Relaxed structures from a DFT study of an adlayer of SiH3 on Si-terminated tetragonal WSi2(112)

They can include metastable forms and reference structures, such as a clean host or a free molecule. Learned potentials proposed many of the starting structures, and made any amorphous part.

A slab (H3Si61W24), relaxed in rev-vdW-DF2 with the first 48 atoms held:
88
Lattice="12.8777 0 0 -3.2607 9.6582 0 0 0 25" pbc="T T F"
Si 3.079 3.092 6
Si 9.518 3.092 6
Si -0.154 6.311 6
Si 6.285 6.311 6
Si 3.051 9.531 6
Si 9.49 9.531 6
Si 5.51 2.3 6.67
Si 11.949 2.3 6.67
Si 2.276 5.519 6.67
Si 8.715 5.519 6.67
Si -0.957 8.739 6.67
Si 5.482 8.739 6.67
W 1.479 1.485 7.322
W 7.918 1.485 7.322
W 4.685 4.705 7.322
W 11.124 4.705 7.322
W 1.451 7.924 7.322
W 7.89 7.924 7.322
Si 3.887 0.671 7.973
Si 10.326 0.671 7.973
Si 0.654 3.89 7.973
Si 7.093 3.89 7.973
Si 3.86 7.109 7.973
Si 10.299 7.109 7.973
Si 3.085 3.098 8.643
Si 9.524 3.098 8.643
Si -0.148 6.317 8.643
Si 6.29 6.317 8.643
Si 3.057 9.537 8.643
Si 9.496 9.537 8.643
W 5.493 2.283 9.294
W 11.932 2.283 9.294
W 2.26 5.503 9.294
W 8.699 5.503 9.294
W -0.973 8.722 9.294
W 5.465 8.722 9.294
Si 1.462 1.468 9.946
Si 7.901 1.468 9.946
Si 4.668 4.688 9.946
Si 11.107 4.688 9.946
Si 1.435 7.907 9.946
Si 7.874 7.907 9.946
Si 3.893 0.676 10.616
Si 10.332 0.676 10.616
Si 0.66 3.896 10.616
Si 7.099 3.896 10.616
Si 3.866 7.115 10.616
Si 10.304 7.115 10.616
W 3.074 3.095 11.267
W 9.518 3.09 11.27
W -0.154 6.311 11.274
W 6.281 6.31 11.271
W 3.058 9.525 11.262
W 9.49 9.529 11.274
Si 5.511 2.299 11.875
Si 11.945 2.298 11.877
Si 2.268 5.519 11.877
Si 8.706 5.517 11.877
Si -0.959 8.738 11.88
Si 5.473 8.739 11.879
Si 1.472 1.449 12.773
Si 7.902 1.455 12.767
Si 4.668 4.673 12.753
Si 11.11 4.673 12.76
Si 1.431 7.908 12.779
Si 7.874 7.893 12.762
W 3.918 0.697 13.158
W 10.359 0.702 13.178
W 0.684 3.924 13.186
W 7.121 3.922 13.184
W 3.884 7.139 13.179
W 10.321 7.137 13.172
Si 3.085 3.038 13.885
Si 9.524 3.049 13.885
Si -0.167 6.285 13.882
Si 6.288 6.268 13.887
Si 3.054 9.492 13.881
Si 9.51 9.475 13.89
Si -0.729 2.208 14.375
Si 5.645 2.235 14.366
Si 2.467 5.434 14.375
Si 8.924 5.437 14.372
Si 5.68 8.652 14.38
Si -0.761 8.643 14.491
Si -0.781 8.751 16.841
H 1.879 0.398 17.257
H 0.63 8.697 17.334
H -1.563 7.629 17.447

A slab (H3Si61W24), relaxed in rev-vdW-DF2 with the first 48 atoms held:
88
Lattice="12.8777 0 0 -3.2607 9.6582 0 0 0 25" pbc="T T F"
Si 3.079 3.092 6
Si 9.518 3.092 6
Si -0.154 6.311 6
Si 6.285 6.311 6
Si 3.051 9.531 6
Si 9.49 9.531 6
Si 5.51 2.3 6.67
Si 11.949 2.3 6.67
Si 2.276 5.519 6.67
Si 8.715 5.519 6.67
Si -0.957 8.739 6.67
Si 5.482 8.739 6.67
W 1.479 1.485 7.322
W 7.918 1.485 7.322
W 4.685 4.705 7.322
W 11.124 4.705 7.322
W 1.451 7.924 7.322
W 7.89 7.924 7.322
Si 3.887 0.671 7.973
Si 10.326 0.671 7.973
Si 0.654 3.89 7.973
Si 7.093 3.89 7.973
Si 3.86 7.109 7.973
Si 10.299 7.109 7.973
Si 3.085 3.098 8.643
Si 9.524 3.098 8.643
Si -0.148 6.317 8.643
Si 6.29 6.317 8.643
Si 3.057 9.537 8.643
Si 9.496 9.537 8.643
W 5.493 2.283 9.294
W 11.932 2.283 9.294
W 2.26 5.503 9.294
W 8.699 5.503 9.294
W -0.973 8.722 9.294
W 5.465 8.722 9.294
Si 1.462 1.468 9.946
Si 7.901 1.468 9.946
Si 4.668 4.688 9.946
Si 11.107 4.688 9.946
Si 1.435 7.907 9.946
Si 7.874 7.907 9.946
Si 3.893 0.676 10.616
Si 10.332 0.676 10.616
Si 0.66 3.896 10.616
Si 7.099 3.896 10.616
Si 3.866 7.115 10.616
Si 10.304 7.115 10.616
W 3.073 3.09 11.273
W 9.519 3.096 11.278
W -0.154 6.311 11.268
W 6.279 6.31 11.278
W 3.056 9.525 11.266
W 9.489 9.521 11.263
Si 5.508 2.301 11.871
Si 11.943 2.302 11.876
Si 2.268 5.512 11.875
Si 8.713 5.522 11.886
Si 5.474 8.741 11.878
Si -0.974 8.725 11.96
Si 1.462 7.917 12.688
Si 1.474 1.443 12.759
Si 7.901 1.452 12.77
Si 4.668 4.664 12.753
Si 11.105 4.678 12.783
Si 7.871 7.887 12.767
W 3.932 0.701 13.171
W 10.352 0.707 13.177
W 0.684 3.923 13.187
W 7.11 3.919 13.163
W 3.883 7.142 13.183
W 10.305 7.129 13.231
Si 3.079 3.016 13.896
Si 9.503 3.063 13.886
Si -0.145 6.272 13.858
Si 6.298 6.25 13.896
Si 3.055 9.48 13.889
Si 9.484 9.49 13.857
Si 5.709 2.219 14.347
Si -0.706 2.193 14.374
Si 2.531 5.387 14.367
Si 5.704 8.636 14.372
Si 8.888 5.405 14.517
Si -0.515 8.608 14.584
Si -2.168 7.48 15.765
H 8.756 5.372 16.019
H -1.55 6.373 16.576
H 9.737 8.219 16.64

A slab (H9Si63W24), relaxed in rev-vdW-DF2 with the first 48 atoms held:
96
Lattice="12.8777 0 0 -3.2607 9.6582 0 0 0 25" pbc="T T F"
Si 3.079 3.092 6
Si 9.518 3.092 6
Si -0.154 6.311 6
Si 6.285 6.311 6
Si 3.051 9.531 6
Si 9.49 9.531 6
Si 5.51 2.3 6.67
Si 11.949 2.3 6.67
Si 2.276 5.519 6.67
Si 8.715 5.519 6.67
Si -0.957 8.739 6.67
Si 5.482 8.739 6.67
W 1.479 1.485 7.322
W 7.918 1.485 7.322
W 4.685 4.705 7.322
W 11.124 4.705 7.322
W 1.451 7.924 7.322
W 7.89 7.924 7.322
Si 3.887 0.671 7.973
Si 10.326 0.671 7.973
Si 0.654 3.89 7.973
Si 7.093 3.89 7.973
Si 3.86 7.109 7.973
Si 10.299 7.109 7.973
Si 3.085 3.098 8.643
Si 9.524 3.098 8.643
Si -0.148 6.317 8.643
Si 6.29 6.317 8.643
Si 3.057 9.537 8.643
Si 9.496 9.537 8.643
W 5.493 2.283 9.294
W 11.932 2.283 9.294
W 2.26 5.503 9.294
W 8.699 5.503 9.294
W -0.973 8.722 9.294
W 5.465 8.722 9.294
Si 1.462 1.468 9.946
Si 7.901 1.468 9.946
Si 4.668 4.688 9.946
Si 11.107 4.688 9.946
Si 1.435 7.907 9.946
Si 7.874 7.907 9.946
Si 3.893 0.676 10.616
Si 10.332 0.676 10.616
Si 0.66 3.896 10.616
Si 7.099 3.896 10.616
Si 3.866 7.115 10.616
Si 10.304 7.115 10.616
W 3.078 3.099 11.27
W 9.524 3.093 11.257
W -0.154 6.31 11.273
W 6.28 6.318 11.264
W 3.063 9.531 11.272
W 9.495 9.528 11.264
Si 5.513 2.299 11.882
Si 11.948 2.299 11.872
Si 2.269 5.516 11.872
Si 8.711 5.518 11.874
Si -0.965 8.735 11.886
Si 5.473 8.739 11.883
Si 1.468 1.451 12.776
Si 7.902 1.463 12.798
Si 4.675 4.667 12.77
Si 11.106 4.675 12.754
Si 1.424 7.907 12.775
Si 7.864 7.906 12.769
W 3.909 0.685 13.136
W 10.353 0.692 13.163
W 0.686 3.92 13.195
W 7.123 3.92 13.159
W 3.876 7.135 13.182
W 10.314 7.131 13.171
Si 3.095 3.016 13.889
Si 9.514 3.047 13.872
Si -0.182 6.292 13.883
Si 6.268 6.276 13.872
Si 3.029 9.496 13.892
Si 9.5 9.474 13.884
Si 12.072 2.236 14.353
Si 2.434 5.467 14.35
Si 8.831 5.471 14.358
Si 5.644 2.238 14.482
Si 5.665 8.644 14.499
Si -0.781 8.674 14.504
Si 5.647 2.523 16.819
Si 5.756 8.603 16.85
Si -0.865 8.695 16.856
H 5.035 3.858 17.108
H 1.904 0.374 17.315
H 7.063 2.534 17.302
H 7.196 8.546 17.258
H 8.414 0.196 17.406
H 5.035 7.415 17.405
H -1.769 7.628 17.382
H 0.516 8.485 17.393
H 4.884 1.462 17.547

A slab (H9Si63W24), relaxed in rev-vdW-DF2 with the first 48 atoms held:
96
Lattice="12.8777 0 0 -3.2607 9.6582 0 0 0 25" pbc="T T F"
Si 3.079 3.092 6
Si 9.518 3.092 6
Si -0.154 6.311 6
Si 6.285 6.311 6
Si 3.051 9.531 6
Si 9.49 9.531 6
Si 5.51 2.3 6.67
Si 11.949 2.3 6.67
Si 2.276 5.519 6.67
Si 8.715 5.519 6.67
Si -0.957 8.739 6.67
Si 5.482 8.739 6.67
W 1.479 1.485 7.322
W 7.918 1.485 7.322
W 4.685 4.705 7.322
W 11.124 4.705 7.322
W 1.451 7.924 7.322
W 7.89 7.924 7.322
Si 3.887 0.671 7.973
Si 10.326 0.671 7.973
Si 0.654 3.89 7.973
Si 7.093 3.89 7.973
Si 3.86 7.109 7.973
Si 10.299 7.109 7.973
Si 3.085 3.098 8.643
Si 9.524 3.098 8.643
Si -0.148 6.317 8.643
Si 6.29 6.317 8.643
Si 3.057 9.537 8.643
Si 9.496 9.537 8.643
W 5.493 2.283 9.294
W 11.932 2.283 9.294
W 2.26 5.503 9.294
W 8.699 5.503 9.294
W -0.973 8.722 9.294
W 5.465 8.722 9.294
Si 1.462 1.468 9.946
Si 7.901 1.468 9.946
Si 4.668 4.688 9.946
Si 11.107 4.688 9.946
Si 1.435 7.907 9.946
Si 7.874 7.907 9.946
Si 3.893 0.676 10.616
Si 10.332 0.676 10.616
Si 0.66 3.896 10.616
Si 7.099 3.896 10.616
Si 3.866 7.115 10.616
Si 10.304 7.115 10.616
W 3.088 3.088 11.261
W 9.524 3.096 11.266
W -0.159 6.317 11.265
W 6.284 6.315 11.263
W 3.051 9.534 11.276
W 9.498 9.53 11.27
Si 5.504 2.299 11.885
Si 11.948 2.298 11.883
Si 2.277 5.517 11.873
Si 8.715 5.518 11.87
Si -0.968 8.736 11.876
Si 5.475 8.734 11.883
Si 1.452 1.467 12.785
Si 7.903 1.465 12.78
Si 4.675 4.668 12.777
Si 11.115 4.672 12.771
Si 1.433 7.894 12.759
Si 7.86 7.904 12.77
W 10.34 0.684 13.137
W 3.906 0.692 13.177
W 0.685 3.915 13.152
W 7.125 3.916 13.168
W 3.882 7.135 13.174
W 10.319 7.14 13.197
Si 3.084 3.042 13.878
Si 9.53 3.017 13.888
Si -0.151 6.263 13.882
Si 6.26 6.283 13.872
Si 3.053 9.491 13.887
Si 9.445 9.511 13.888
Si 8.815 5.462 14.345
Si 2.414 5.466 14.355
Si -0.81 8.694 14.363
Si 5.698 2.2 14.495
Si 12.067 2.259 14.482
Si 5.66 8.669 14.508
Si -0.749 2.422 16.827
Si 5.607 2.42 16.837
Si 5.668 8.546 16.86
H 4.88 3.691 17.151
H -1.177 3.803 17.214
H 0.664 2.216 17.277
H 4.822 7.41 17.338
H 7.078 8.339 17.319
H 8.421 0.167 17.445
H 6.999 2.523 17.374
H 4.903 1.273 17.489
H 11.244 1.425 17.504

A slab (H9Si63W24), relaxed in rev-vdW-DF2 with the first 48 atoms held:
96
Lattice="12.8777 0 0 -3.2607 9.6582 0 0 0 25" pbc="T T F"
Si 3.079 3.092 6
Si 9.518 3.092 6
Si -0.154 6.311 6
Si 6.285 6.311 6
Si 3.051 9.531 6
Si 9.49 9.531 6
Si 5.51 2.3 6.67
Si 11.949 2.3 6.67
Si 2.276 5.519 6.67
Si 8.715 5.519 6.67
Si -0.957 8.739 6.67
Si 5.482 8.739 6.67
W 1.479 1.485 7.322
W 7.918 1.485 7.322
W 4.685 4.705 7.322
W 11.124 4.705 7.322
W 1.451 7.924 7.322
W 7.89 7.924 7.322
Si 3.887 0.671 7.973
Si 10.326 0.671 7.973
Si 0.654 3.89 7.973
Si 7.093 3.89 7.973
Si 3.86 7.109 7.973
Si 10.299 7.109 7.973
Si 3.085 3.098 8.643
Si 9.524 3.098 8.643
Si -0.148 6.317 8.643
Si 6.29 6.317 8.643
Si 3.057 9.537 8.643
Si 9.496 9.537 8.643
W 5.493 2.283 9.294
W 11.932 2.283 9.294
W 2.26 5.503 9.294
W 8.699 5.503 9.294
W -0.973 8.722 9.294
W 5.465 8.722 9.294
Si 1.462 1.468 9.946
Si 7.901 1.468 9.946
Si 4.668 4.688 9.946
Si 11.107 4.688 9.946
Si 1.435 7.907 9.946
Si 7.874 7.907 9.946
Si 3.893 0.676 10.616
Si 10.332 0.676 10.616
Si 0.66 3.896 10.616
Si 7.099 3.896 10.616
Si 3.866 7.115 10.616
Si 10.304 7.115 10.616
W 3.09 3.088 11.268
W 9.512 3.1 11.273
W -0.16 6.319 11.273
W 6.296 6.308 11.268
W 3.046 9.539 11.273
W 9.502 9.527 11.268
Si 5.5 2.298 11.876
Si 11.948 2.296 11.882
Si 2.276 5.516 11.882
Si 8.706 5.518 11.876
Si -0.966 8.737 11.876
Si 5.482 8.735 11.882
Si 1.455 1.469 12.777
Si 7.91 1.454 12.763
Si 4.661 4.688 12.777
Si 11.116 4.673 12.763
Si 1.444 7.892 12.763
Si 7.867 7.908 12.777
W 10.345 0.688 13.133
W 0.673 3.908 13.133
W 3.879 7.127 13.133
W 3.913 0.698 13.194
W 7.119 3.918 13.194
W 10.324 7.137 13.194
Si 9.539 3.019 13.892
Si 3.039 3.079 13.882
Si -0.133 6.238 13.892
Si 6.244 6.298 13.882
Si 3.073 9.458 13.892
Si 9.45 9.518 13.882
Si 5.659 2.234 14.364
Si 8.864 5.454 14.364
Si -0.808 8.673 14.364
Si 12.074 2.267 14.493
Si 2.403 5.486 14.493
Si 5.608 8.706 14.492
Si 12.051 2.317 16.846
Si 2.379 5.536 16.846
Si 5.583 8.756 16.845
H 8.452 0.47 17.296
H -1.216 3.69 17.297
H 1.987 6.907 17.298
H 11.09 1.326 17.415
H 0.547 2.011 17.352
H 1.421 4.541 17.415
H 3.754 5.233 17.352
H 4.624 7.763 17.414
H 6.958 8.454 17.353

A slab (H9Si63W24), relaxed in rev-vdW-DF2 with the first 48 atoms held:
96
Lattice="12.8777 0 0 -3.2607 9.6582 0 0 0 25" pbc="T T F"
Si 3.079 3.092 6
Si 9.518 3.092 6
Si -0.154 6.311 6
Si 6.285 6.311 6
Si 3.051 9.531 6
Si 9.49 9.531 6
Si 5.51 2.3 6.67
Si 11.949 2.3 6.67
Si 2.276 5.519 6.67
Si 8.715 5.519 6.67
Si -0.957 8.739 6.67
Si 5.482 8.739 6.67
W 1.479 1.485 7.322
W 7.918 1.485 7.322
W 4.685 4.705 7.322
W 11.124 4.705 7.322
W 1.451 7.924 7.322
W 7.89 7.924 7.322
Si 3.887 0.671 7.973
Si 10.326 0.671 7.973
Si 0.654 3.89 7.973
Si 7.093 3.89 7.973
Si 3.86 7.109 7.973
Si 10.299 7.109 7.973
Si 3.085 3.098 8.643
Si 9.524 3.098 8.643
Si -0.148 6.317 8.643
Si 6.29 6.317 8.643
Si 3.057 9.537 8.643
Si 9.496 9.537 8.643
W 5.493 2.283 9.294
W 11.932 2.283 9.294
W 2.26 5.503 9.294
W 8.699 5.503 9.294
W -0.973 8.722 9.294
W 5.465 8.722 9.294
Si 1.462 1.468 9.946
Si 7.901 1.468 9.946
Si 4.668 4.688 9.946
Si 11.107 4.688 9.946
Si 1.435 7.907 9.946
Si 7.874 7.907 9.946
Si 3.893 0.676 10.616
Si 10.332 0.676 10.616
Si 0.66 3.896 10.616
Si 7.099 3.896 10.616
Si 3.866 7.115 10.616
Si 10.304 7.115 10.616
W 3.086 3.096 11.265
W 9.517 3.091 11.271
W -0.156 6.321 11.27
W 6.291 6.307 11.261
W 3.053 9.535 11.259
W 9.494 9.531 11.272
Si 5.506 2.3 11.874
Si 11.944 2.296 11.886
Si 2.276 5.519 11.879
Si 8.704 5.521 11.874
Si -0.96 8.735 11.886
Si 5.481 8.736 11.876
Si 1.462 1.465 12.78
Si 7.897 1.457 12.756
Si 4.656 4.689 12.784
Si 11.117 4.666 12.767
Si 1.433 7.902 12.788
Si 7.871 7.893 12.773
W 0.673 3.909 13.138
W 3.908 0.695 13.174
W 10.351 0.693 13.169
W 7.121 3.917 13.188
W 3.881 7.136 13.151
W 10.326 7.137 13.182
Si 9.533 3.025 13.887
Si 3.036 3.073 13.884
Si -0.16 6.261 13.884
Si 6.273 6.276 13.878
Si 3.048 9.489 13.877
Si 9.485 9.501 13.88
Si 5.583 2.272 14.351
Si 8.935 5.423 14.356
Si 5.589 8.708 14.363
Si -0.738 2.221 14.505
Si 2.358 5.505 14.48
Si -0.81 8.676 14.51
Si 2.515 5.673 16.822
Si 11.995 2.344 16.853
Si -0.93 8.561 16.869
H 11.4 3.671 17.209
H 3.92 5.331 17.211
H 2.251 7.096 17.204
H -0.923 7.128 17.302
H -2.204 9.193 17.334
H 11.147 1.251 17.42
H 0.489 2.266 17.444
H 0.222 9.274 17.503
H 1.568 4.78 17.555

A slab (H12Si64W24), relaxed in rev-vdW-DF2 with the first 48 atoms held:
100
Lattice="12.8777 0 0 -3.2607 9.6582 0 0 0 25" pbc="T T F"
Si 3.079 3.092 6
Si 9.518 3.092 6
Si -0.154 6.311 6
Si 6.285 6.311 6
Si 3.051 9.531 6
Si 9.49 9.531 6
Si 5.51 2.3 6.67
Si 11.949 2.3 6.67
Si 2.276 5.519 6.67
Si 8.715 5.519 6.67
Si -0.957 8.739 6.67
Si 5.482 8.739 6.67
W 1.479 1.485 7.322
W 7.918 1.485 7.322
W 4.685 4.705 7.322
W 11.124 4.705 7.322
W 1.451 7.924 7.322
W 7.89 7.924 7.322
Si 3.887 0.671 7.973
Si 10.326 0.671 7.973
Si 0.654 3.89 7.973
Si 7.093 3.89 7.973
Si 3.86 7.109 7.973
Si 10.299 7.109 7.973
Si 3.085 3.098 8.643
Si 9.524 3.098 8.643
Si -0.148 6.317 8.643
Si 6.29 6.317 8.643
Si 3.057 9.537 8.643
Si 9.496 9.537 8.643
W 5.493 2.283 9.294
W 11.932 2.283 9.294
W 2.26 5.503 9.294
W 8.699 5.503 9.294
W -0.973 8.722 9.294
W 5.465 8.722 9.294
Si 1.462 1.468 9.946
Si 7.901 1.468 9.946
Si 4.668 4.688 9.946
Si 11.107 4.688 9.946
Si 1.435 7.907 9.946
Si 7.874 7.907 9.946
Si 3.893 0.676 10.616
Si 10.332 0.676 10.616
Si 0.66 3.896 10.616
Si 7.099 3.896 10.616
Si 3.866 7.115 10.616
Si 10.304 7.115 10.616
W 3.077 3.098 11.262
W 9.516 3.098 11.262
W -0.146 6.314 11.271
W 6.293 6.314 11.271
W 3.059 9.535 11.262
W 9.498 9.535 11.262
Si 5.509 2.298 11.873
Si 11.947 2.298 11.873
Si 2.266 5.517 11.888
Si 8.705 5.517 11.888
Si -0.957 8.738 11.885
Si 5.482 8.738 11.885
Si 1.469 1.45 12.769
Si 7.908 1.451 12.768
Si 4.655 4.687 12.771
Si 11.094 4.687 12.771
Si 1.434 7.902 12.791
Si 7.873 7.902 12.791
W 3.876 7.123 13.139
W 10.315 7.123 13.139
W 3.92 0.699 13.162
W 10.359 0.699 13.162
W 0.67 3.914 13.179
W 7.108 3.914 13.179
Si 3.053 3.064 13.873
Si 9.492 3.064 13.873
Si -0.177 6.276 13.892
Si 6.262 6.276 13.892
Si 3.058 9.46 13.881
Si 9.497 9.46 13.881
Si 5.613 2.261 14.346
Si 12.052 2.261 14.346
Si 2.442 5.457 14.509
Si 8.88 5.458 14.509
Si -0.834 8.687 14.484
Si 5.603 8.688 14.484
Si -0.851 8.977 16.82
Si 5.584 8.979 16.82
Si 2.484 5.333 16.861
Si 8.921 5.336 16.861
H 1.843 0.677 17.096
H 8.287 0.684 17.093
H 3.905 5.158 17.298
H 10.341 5.153 17.299
H 0.556 8.934 17.326
H 6.99 8.928 17.328
H 1.67 4.178 17.352
H 8.1 4.186 17.354
H 1.955 6.601 17.452
H 8.4 6.608 17.451
H -1.667 7.948 17.537
H 4.759 7.957 17.535

A slab (H12Si64W24), relaxed in rev-vdW-DF2 with the first 48 atoms held:
100
Lattice="12.8777 0 0 -3.2607 9.6582 0 0 0 25" pbc="T T F"
Si 3.079 3.092 6
Si 9.518 3.092 6
Si -0.154 6.311 6
Si 6.285 6.311 6
Si 3.051 9.531 6
Si 9.49 9.531 6
Si 5.51 2.3 6.67
Si 11.949 2.3 6.67
Si 2.276 5.519 6.67
Si 8.715 5.519 6.67
Si -0.957 8.739 6.67
Si 5.482 8.739 6.67
W 1.479 1.485 7.322
W 7.918 1.485 7.322
W 4.685 4.705 7.322
W 11.124 4.705 7.322
W 1.451 7.924 7.322
W 7.89 7.924 7.322
Si 3.887 0.671 7.973
Si 10.326 0.671 7.973
Si 0.654 3.89 7.973
Si 7.093 3.89 7.973
Si 3.86 7.109 7.973
Si 10.299 7.109 7.973
Si 3.085 3.098 8.643
Si 9.524 3.098 8.643
Si -0.148 6.317 8.643
Si 6.29 6.317 8.643
Si 3.057 9.537 8.643
Si 9.496 9.537 8.643
W 5.493 2.283 9.294
W 11.932 2.283 9.294
W 2.26 5.503 9.294
W 8.699 5.503 9.294
W -0.973 8.722 9.294
W 5.465 8.722 9.294
Si 1.462 1.468 9.946
Si 7.901 1.468 9.946
Si 4.668 4.688 9.946
Si 11.107 4.688 9.946
Si 1.435 7.907 9.946
Si 7.874 7.907 9.946
Si 3.893 0.676 10.616
Si 10.332 0.676 10.616
Si 0.66 3.896 10.616
Si 7.099 3.896 10.616
Si 3.866 7.115 10.616
Si 10.304 7.115 10.616
W 3.077 3.098 11.263
W 9.516 3.098 11.263
W -0.146 6.314 11.271
W 6.293 6.314 11.271
W 3.059 9.536 11.262
W 9.498 9.536 11.262
Si 5.508 2.298 11.873
Si 11.947 2.298 11.873
Si 2.266 5.517 11.888
Si 8.705 5.517 11.888
Si -0.957 8.738 11.885
Si 5.482 8.738 11.885
Si 1.469 1.451 12.769
Si 7.908 1.451 12.769
Si 4.655 4.688 12.771
Si 11.094 4.687 12.771
Si 1.434 7.903 12.791
Si 7.873 7.903 12.79
W 3.877 7.123 13.139
W 10.315 7.123 13.139
W 3.92 0.699 13.162
W 10.359 0.699 13.162
W 0.67 3.914 13.178
W 7.108 3.914 13.178
Si 3.053 3.065 13.873
Si 9.492 3.064 13.873
Si -0.178 6.277 13.892
Si 6.262 6.276 13.892
Si 3.058 9.461 13.881
Si 9.497 9.461 13.881
Si 5.612 2.262 14.346
Si 12.05 2.264 14.346
Si 2.436 5.462 14.509
Si 8.877 5.46 14.508
Si -0.838 8.69 14.484
Si 5.604 8.688 14.484
Si -0.867 8.985 16.82
Si 5.584 8.963 16.822
Si 8.916 5.341 16.861
Si 2.46 5.35 16.862
H 1.833 0.69 17.088
H 8.252 0.65 17.108
H 3.872 5.136 17.313
H 10.334 5.15 17.301
H 0.536 8.936 17.336
H 6.992 8.945 17.328
H 1.607 4.224 17.354
H 8.087 4.198 17.355
H 1.967 6.639 17.44
H 8.402 6.618 17.448
H 4.79 7.913 17.531
H -1.694 7.963 17.533

A slab (H12Si64W24), relaxed in rev-vdW-DF2 with the first 48 atoms held:
100
Lattice="12.8777 0 0 -3.2607 9.6582 0 0 0 25" pbc="T T F"
Si 3.079 3.092 6
Si 9.518 3.092 6
Si -0.154 6.311 6
Si 6.285 6.311 6
Si 3.051 9.531 6
Si 9.49 9.531 6
Si 5.51 2.3 6.67
Si 11.949 2.3 6.67
Si 2.276 5.519 6.67
Si 8.715 5.519 6.67
Si -0.957 8.739 6.67
Si 5.482 8.739 6.67
W 1.479 1.485 7.322
W 7.918 1.485 7.322
W 4.685 4.705 7.322
W 11.124 4.705 7.322
W 1.451 7.924 7.322
W 7.89 7.924 7.322
Si 3.887 0.671 7.973
Si 10.326 0.671 7.973
Si 0.654 3.89 7.973
Si 7.093 3.89 7.973
Si 3.86 7.109 7.973
Si 10.299 7.109 7.973
Si 3.085 3.098 8.643
Si 9.524 3.098 8.643
Si -0.148 6.317 8.643
Si 6.29 6.317 8.643
Si 3.057 9.537 8.643
Si 9.496 9.537 8.643
W 5.493 2.283 9.294
W 11.932 2.283 9.294
W 2.26 5.503 9.294
W 8.699 5.503 9.294
W -0.973 8.722 9.294
W 5.465 8.722 9.294
Si 1.462 1.468 9.946
Si 7.901 1.468 9.946
Si 4.668 4.688 9.946
Si 11.107 4.688 9.946
Si 1.435 7.907 9.946
Si 7.874 7.907 9.946
Si 3.893 0.676 10.616
Si 10.332 0.676 10.616
Si 0.66 3.896 10.616
Si 7.099 3.896 10.616
Si 3.866 7.115 10.616
Si 10.304 7.115 10.616
W 3.084 3.097 11.256
W 9.518 3.1 11.267
W -0.149 6.318 11.259
W 6.285 6.314 11.271
W 3.057 9.53 11.262
W 9.499 9.541 11.271
Si 5.51 2.299 11.875
Si 11.95 2.299 11.887
Si 2.272 5.518 11.876
Si 8.714 5.511 11.89
Si -0.961 8.74 11.887
Si 5.477 8.736 11.887
Si 1.453 1.469 12.806
Si 7.902 1.455 12.775
Si 4.661 4.684 12.754
Si 11.094 4.684 12.795
Si 1.415 7.911 12.774
Si 7.87 7.909 12.778
W 10.346 0.685 13.141
W 10.311 7.126 13.14
W 3.915 0.699 13.157
W 0.677 3.921 13.16
W 7.121 3.911 13.178
W 3.881 7.131 13.174
Si 3.051 3.077 13.868
Si 9.481 3.069 13.885
Si -0.216 6.306 13.876
Si 6.252 6.306 13.879
Si 3.03 9.499 13.874
Si 9.448 9.507 13.897
Si 5.525 2.363 14.358
Si 2.27 5.583 14.358
Si 11.883 2.428 14.49
Si 8.644 5.698 14.518
Si -0.958 8.796 14.487
Si 5.472 8.854 14.51
Si -0.84 2.531 16.838
Si -0.598 8.71 16.813
Si 8.505 5.628 16.873
Si 5.312 8.942 16.859
H 0.8 8.206 17.003
H 8.191 0.681 17.239
H -0.753 3.969 17.243
H 0.422 1.843 17.255
H 7.141 5.177 17.294
H 2.571 0.425 17.397
H 9.524 4.679 17.418
H 8.768 6.991 17.432
H 4.285 7.988 17.379
H 10.876 1.889 17.528
H -1.548 7.8 17.525
H 6.639 8.631 17.475

A slab (H12Si64W24), relaxed in rev-vdW-DF2 with the first 48 atoms held:
100
Lattice="12.8777 0 0 -3.2607 9.6582 0 0 0 25" pbc="T T F"
Si 3.079 3.092 6
Si 9.518 3.092 6
Si -0.154 6.311 6
Si 6.285 6.311 6
Si 3.051 9.531 6
Si 9.49 9.531 6
Si 5.51 2.3 6.67
Si 11.949 2.3 6.67
Si 2.276 5.519 6.67
Si 8.715 5.519 6.67
Si -0.957 8.739 6.67
Si 5.482 8.739 6.67
W 1.479 1.485 7.322
W 7.918 1.485 7.322
W 4.685 4.705 7.322
W 11.124 4.705 7.322
W 1.451 7.924 7.322
W 7.89 7.924 7.322
Si 3.887 0.671 7.973
Si 10.326 0.671 7.973
Si 0.654 3.89 7.973
Si 7.093 3.89 7.973
Si 3.86 7.109 7.973
Si 10.299 7.109 7.973
Si 3.085 3.098 8.643
Si 9.524 3.098 8.643
Si -0.148 6.317 8.643
Si 6.29 6.317 8.643
Si 3.057 9.537 8.643
Si 9.496 9.537 8.643
W 5.493 2.283 9.294
W 11.932 2.283 9.294
W 2.26 5.503 9.294
W 8.699 5.503 9.294
W -0.973 8.722 9.294
W 5.465 8.722 9.294
Si 1.462 1.468 9.946
Si 7.901 1.468 9.946
Si 4.668 4.688 9.946
Si 11.107 4.688 9.946
Si 1.435 7.907 9.946
Si 7.874 7.907 9.946
Si 3.893 0.676 10.616
Si 10.332 0.676 10.616
Si 0.66 3.896 10.616
Si 7.099 3.896 10.616
Si 3.866 7.115 10.616
Si 10.304 7.115 10.616
W 3.092 3.09 11.272
W 9.521 3.098 11.263
W -0.158 6.32 11.267
W 6.293 6.313 11.258
W 3.049 9.543 11.271
W 9.5 9.529 11.269
Si 5.502 2.298 11.886
Si 11.945 2.297 11.885
Si 2.277 5.518 11.885
Si 8.712 5.519 11.872
Si -0.964 8.735 11.874
Si 5.479 8.736 11.883
Si 1.453 1.472 12.78
Si 7.898 1.466 12.78
Si 4.667 4.682 12.789
Si 11.112 4.674 12.766
Si 1.441 7.89 12.774
Si 7.86 7.907 12.774
W 10.338 0.687 13.135
W 0.674 3.907 13.133
W 3.88 7.127 13.134
W 3.907 0.692 13.188
W 7.12 3.914 13.172
W 10.324 7.137 13.201
Si 9.527 3.024 13.882
Si 3.051 3.075 13.89
Si -0.145 6.244 13.88
Si 6.238 6.294 13.869
Si 3.053 9.482 13.888
Si 9.437 9.523 13.884
Si 8.782 5.485 14.346
Si -0.854 8.73 14.353
Si 5.641 2.244 14.499
Si 12.042 2.293 14.492
Si 2.356 5.526 14.497
Si 5.585 8.719 14.498
Si 5.746 2.328 16.85
Si 11.993 2.355 16.845
Si 2.111 5.784 16.828
Si 5.75 8.503 16.839
H 1.984 7.253 17.096
H 7.187 2.299 17.249
H 7.193 8.268 17.165
H 5.151 3.619 17.315
H 11.443 3.677 17.278
H 0.883 5.094 17.327
H 4.951 7.336 17.325
H 11.143 1.264 17.41
H 0.509 2.215 17.372
H 8.553 0.083 17.539
H 5.026 1.185 17.493
H 3.3 5.261 17.567
